Relaxed point defects in Cu2Nb2O2Te6TlRb3 (P21)

Each is one defect in a periodic cell, named by the atoms that it adds and removes. Nearby atoms may have rearranged, and its site needn't be the most stable one. Unless it was free, the lattice is the bulk crystal's, which may come from another functional.

Sb in place of one Te atom (Cu8Nb8O8Rb12SbTe23Tl4, charge -1), loosely relaxed in r2SCAN:
64
Lattice="5.8135 0 8.4733 10.1471 0 -7.9695 0 16.1689 0" pbc="T T T"
Te 9.977 12.298 -7.581
Cu 11.222 3.856 -5.925
Cu 7.928 12.38 -5.894
Tl 11.226 14.415 -4.992
Rb 11.388 8.677 -4.625
O 8.557 8.6 -4.291
Te 9.213 4.156 -4.221
Nb 7.488 10.03 -4.088
Nb 10.637 1.95 -3.62
Te 8.936 12.222 -3.495
O 9.536 0.549 -3.424
Rb 6.729 0.522 -3.106
Tl 7.025 6.436 -2.77
Te 4.882 13.474 -2.34
Te 12.838 13.478 -2.056
Te 5.928 9.525 -1.981
Cu 10.194 4.291 -1.804
Cu 6.931 11.939 -1.793
Te 3.575 6.488 -1.733
Te 13.854 9.566 -1.718
Te 3.902 2.318 -1.581
Te 11.526 6.498 -1.487
Te 11.906 2.363 -1.34
Rb 2.068 9.826 -1.079
Rb 1.86 15.301 -1.074
Rb 10.065 9.833 -0.847
Rb 9.857 15.384 -0.697
O 6.978 15.718 -0.345
Te 8.141 4.23 -0.112
Nb 6.067 14.192 -0.076
O 14.943 15.735 -0.09
Nb 14.037 14.211 0.197
Nb 1.918 6.13 0.326
Nb 9.876 6.164 0.577
O 1.003 7.649 0.6
Te 7.816 12.28 0.641
O 8.966 7.688 0.848
Rb 6.081 7.339 1.249
Rb 5.965 1.696 1.362
Rb 14.081 7.337 1.434
Rb 13.928 1.708 1.613
Te 4.058 10.453 1.839
Te 4.44 14.561 1.999
Te 12.03 10.457 2.122
Te 2.047 1.427 2.236
Te 12.371 14.566 2.248
Cu 9.075 3.878 2.312
Cu 5.782 12.361 2.362
Te 10.043 1.457 2.487
Te 3.121 5.415 2.593
Te 11.108 5.464 2.833
Tl 8.744 14.348 3.298
Rb 9.12 8.758 3.612
Te 7.052 4.167 3.999
O 6.314 8.552 3.972
Nb 5.308 10.065 4.141
Nb 8.47 1.957 4.58
O 7.352 0.561 4.741
Sb 6.829 12.163 4.731
Rb 4.562 0.515 5.119
Tl 4.98 6.637 5.37
Cu 8.048 4.282 6.408
Cu 4.806 11.975 6.385
Te 5.985 4.223 8.092

Sb in place of one Te atom (Cu8Nb8O8Rb12SbTe23Tl4, charge +1), loosely relaxed in r2SCAN:
64
Lattice="5.8135 0 8.4733 10.1471 0 -7.9695 0 16.1689 0" pbc="T T T"
Te 10.008 12.306 -7.364
Cu 11.24 3.847 -5.937
Cu 7.86 12.449 -5.854
Tl 11.069 14.578 -4.942
Rb 11.59 8.555 -4.581
Te 9.237 4.187 -4.269
O 8.829 8.873 -4.201
Nb 7.587 10.144 -4.048
Nb 10.6 1.947 -3.672
O 9.496 0.531 -3.543
Te 8.734 12.502 -3.377
Rb 6.662 0.297 -3.292
Tl 6.834 6.188 -2.752
Te 4.607 13.335 -2.331
Te 13.227 13.387 -2.293
Te 6.043 9.436 -1.992
Cu 10.214 4.268 -1.864
Te 3.574 6.466 -1.789
Te 4.039 2.409 -1.725
Cu 6.749 11.925 -1.722
Te 14.182 9.287 -1.624
Te 11.573 6.454 -1.5
Te 11.84 2.287 -1.369
Rb 2.154 9.861 -1.168
Rb 1.905 15.54 -0.966
Rb 9.928 9.767 -0.845
Rb 9.68 15.396 -0.813
O 6.784 15.714 -0.504
Te 8.156 4.165 -0.197
Nb 5.889 14.201 -0.152
O 15.02 15.728 -0.057
Nb 14.151 14.18 0.167
Nb 1.968 6.079 0.29
Nb 9.939 6.035 0.552
O 1.093 7.602 0.62
Te 7.67 12.377 0.71
O 9.043 7.555 0.864
Rb 6.161 7.186 1.14
Rb 5.875 1.744 1.274
Rb 13.833 1.742 1.603
Rb 14.194 7.275 1.645
Te 4.262 10.238 1.916
Te 12.237 14.494 1.94
Te 4.267 14.633 1.907
Te 12.153 10.383 2.114
Te 2.064 1.445 2.238
Cu 9.028 3.789 2.23
Te 9.972 1.354 2.394
Cu 5.599 12.466 2.356
Te 3.212 5.299 2.503
Te 11.153 5.224 2.772
Tl 8.638 14.593 3.383
Rb 9.457 8.494 3.581
Te 7.038 4.131 3.949
O 7.035 9.592 4.314
Nb 5.428 10.341 4.299
Nb 8.506 1.957 4.536
O 7.443 0.516 4.766
Sb 5.932 13.051 4.878
Rb 4.644 0.765 5.144
Tl 4.609 6.04 5.573
Cu 8.052 4.262 6.353
Cu 4.778 11.688 6.772
Te 6.026 4.152 8.066

Sb in place of one Te atom (Cu8Nb8O8Rb12SbTe23Tl4, atomic moments summing to 0.5 μB), loosely relaxed in r2SCAN:
64
Lattice="5.8135 0 8.4733 10.1471 0 -7.9695 0 16.1689 0" pbc="T T T"
Te 9.96 12.341 -7.508
Cu 11.253 3.845 -5.95
Cu 7.9 12.429 -5.854
Tl 11.139 14.44 -4.951
Rb 11.561 8.624 -4.612
Te 9.245 4.201 -4.274
O 8.778 8.774 -4.257
Nb 7.583 10.09 -4.06
Nb 10.593 1.954 -3.663
O 9.457 0.578 -3.489
Te 8.82 12.395 -3.418
Rb 6.651 0.436 -3.177
Tl 6.941 6.28 -2.749
Te 4.698 13.364 -2.315
Te 6.043 9.446 -1.975
Te 12.756 13.389 -2.018
Cu 10.212 4.289 -1.863
Cu 6.825 11.925 -1.755
Te 3.901 2.313 -1.655
Te 3.638 6.449 -1.745
Te 14.01 9.433 -1.68
Te 11.581 6.474 -1.535
Te 11.853 2.317 -1.374
Rb 2.061 9.832 -1.196
Rb 1.787 15.425 -1.014
Rb 10.083 9.847 -0.856
Rb 9.748 15.392 -0.765
O 6.834 15.719 -0.427
Te 8.166 4.224 -0.167
Nb 5.953 14.187 -0.113
O 14.852 15.743 -0.097
Nb 13.98 14.205 0.21
Nb 1.992 6.097 0.308
Nb 9.967 6.092 0.541
O 1.118 7.631 0.607
Te 7.765 12.343 0.649
O 9.086 7.621 0.857
Rb 5.889 1.726 1.337
Rb 6.205 7.258 1.256
Rb 13.844 1.746 1.608
Rb 14.199 7.339 1.566
Te 4.241 10.275 1.845
Te 4.336 14.542 1.97
Te 12.12 10.418 2.132
Te 2.011 1.403 2.217
Te 12.276 14.55 2.21
Cu 9.073 3.856 2.256
Cu 5.739 12.384 2.324
Te 9.974 1.415 2.435
Te 3.207 5.312 2.536
Te 11.207 5.298 2.753
Tl 8.797 14.47 3.303
Rb 9.44 8.515 3.613
Te 7.077 4.226 3.955
O 6.839 9.157 4.246
Nb 5.411 10.223 4.233
Nb 8.435 1.975 4.538
O 7.304 0.592 4.705
Sb 6.359 12.762 4.796
Rb 4.509 0.492 5.1
Tl 4.674 6.222 5.544
Cu 8.055 4.284 6.375
Cu 4.67 11.892 6.551
Te 6.012 4.217 8.074

Sb in place of one Te atom (Cu8Nb8O8Rb12SbTe23Tl4, charge +3), loosely relaxed in r2SCAN:
64
Lattice="5.8135 0 8.4733 10.1471 0 -7.9695 0 16.1689 0" pbc="T T T"
Te 9.933 12.407 -7.369
Cu 11.313 3.86 -5.97
Cu 7.763 12.438 -5.882
Tl 10.886 14.716 -4.908
Rb 11.639 8.583 -4.622
Te 9.319 4.193 -4.303
O 8.857 8.873 -4.265
Nb 7.572 10.102 -4.138
Nb 10.645 1.942 -3.698
O 9.546 0.508 -3.6
Te 8.613 12.496 -3.402
Rb 6.69 0.283 -3.256
Tl 6.803 6.059 -2.814
Te 4.44 13.452 -2.317
Te 13.021 13.436 -2.214
Te 5.967 9.382 -2.115
Cu 10.298 4.266 -1.911
Cu 6.52 11.909 -1.887
Te 3.588 6.516 -1.836
Te 4.123 2.472 -1.736
Te 11.702 6.41 -1.531
Te 14.179 9.296 -1.518
Te 11.84 2.244 -1.378
Cu 14.672 11.755 -1.091
Rb 9.897 9.64 -0.973
Rb 2.285 9.943 -0.977
Rb 1.832 15.713 -0.892
Rb 9.685 15.394 -0.824
O 6.823 15.566 -0.46
Te 8.279 4.077 -0.252
Nb 5.798 14.141 -0.14
O 14.921 15.832 -0.021
Nb 14.052 14.288 0.202
Nb 2.012 6.098 0.262
Nb 10.04 5.976 0.504
Te 7.315 12.064 0.548
O 1.144 7.619 0.612
O 9.106 7.473 0.789
Rb 6.26 6.843 0.938
Rb 5.971 1.734 1.262
Rb 13.734 1.881 1.637
Rb 14.238 7.221 1.656
Te 4.805 9.96 2.017
Te 12.114 10.351 2.016
Te 12.153 14.497 1.994
Te 4.332 14.664 2.065
Cu 9.093 3.76 2.198
Te 2.196 1.488 2.262
Te 9.991 1.317 2.393
Cu 5.45 12.41 2.359
Te 3.277 5.309 2.474
Te 11.211 5.176 2.749
Tl 8.487 14.708 3.412
Rb 9.308 8.5 3.508
Te 7.104 4.143 3.916
Nb 8.572 1.981 4.548
Nb 5.522 10.379 4.537
O 7.492 0.552 4.812
O 7.186 9.844 4.757
Sb 5.653 13.136 4.908
Rb 4.705 0.937 5.199
Tl 4.75 6.053 5.549
Cu 8.111 4.297 6.315
Te 6.082 4.148 8.036

Sb in place of one Te atom (Cu8Nb8O8Rb12SbTe23Tl4, charge +2, atomic moments summing to 0.6 μB), loosely relaxed in r2SCAN:
64
Lattice="5.8135 0 8.4733 10.1471 0 -7.9695 0 16.1689 0" pbc="T T T"
Te 9.969 12.344 -7.35
Cu 11.269 3.854 -5.971
Cu 7.8 12.449 -5.863
Tl 10.958 14.658 -4.921
Rb 11.611 8.554 -4.597
Te 9.269 4.199 -4.298
O 8.846 8.889 -4.233
Nb 7.578 10.134 -4.081
Nb 10.61 1.951 -3.692
O 9.513 0.521 -3.575
Te 8.671 12.514 -3.385
Rb 6.663 0.292 -3.292
Tl 6.823 6.137 -2.783
Te 4.519 13.378 -2.32
Te 13.143 13.396 -2.265
Te 6.035 9.42 -2.036
Cu 10.249 4.288 -1.899
Te 3.589 6.487 -1.803
Cu 6.647 11.932 -1.769
Te 4.064 2.441 -1.736
Te 11.635 6.45 -1.514
Te 14.183 9.29 -1.542
Te 11.83 2.282 -1.379
Rb 2.203 9.895 -1.096
Cu 14.82 11.718 -1.136
Rb 9.915 9.734 -0.887
Rb 1.869 15.613 -0.927
Rb 9.663 15.41 -0.819
O 6.788 15.683 -0.493
Te 8.208 4.146 -0.224
Nb 5.846 14.201 -0.149
O 14.976 15.768 -0.034
Nb 14.107 14.223 0.182
Nb 1.987 6.084 0.272
Nb 9.988 6.016 0.529
O 1.119 7.607 0.614
Te 7.543 12.275 0.647
O 9.078 7.526 0.836
Rb 6.206 7.036 1.061
Rb 5.896 1.767 1.263
Rb 13.77 1.806 1.611
Rb 14.216 7.247 1.669
Te 12.175 14.492 1.947
Te 4.463 10.093 1.966
Te 4.302 14.651 1.993
Te 12.126 10.365 2.093
Te 2.111 1.46 2.237
Cu 9.064 3.782 2.213
Te 9.973 1.335 2.388
Cu 5.533 12.433 2.359
Te 3.237 5.293 2.483
Te 11.189 5.202 2.759
Tl 8.551 14.661 3.393
Rb 9.415 8.475 3.558
Te 7.067 4.15 3.921
Nb 5.458 10.333 4.419
Nb 8.524 1.97 4.534
O 7.098 9.678 4.516
O 7.461 0.526 4.779
Sb 5.806 13.09 4.907
Rb 4.662 0.837 5.169
Tl 4.661 6.044 5.556
Cu 8.078 4.289 6.32
Te 6.05 4.153 8.038
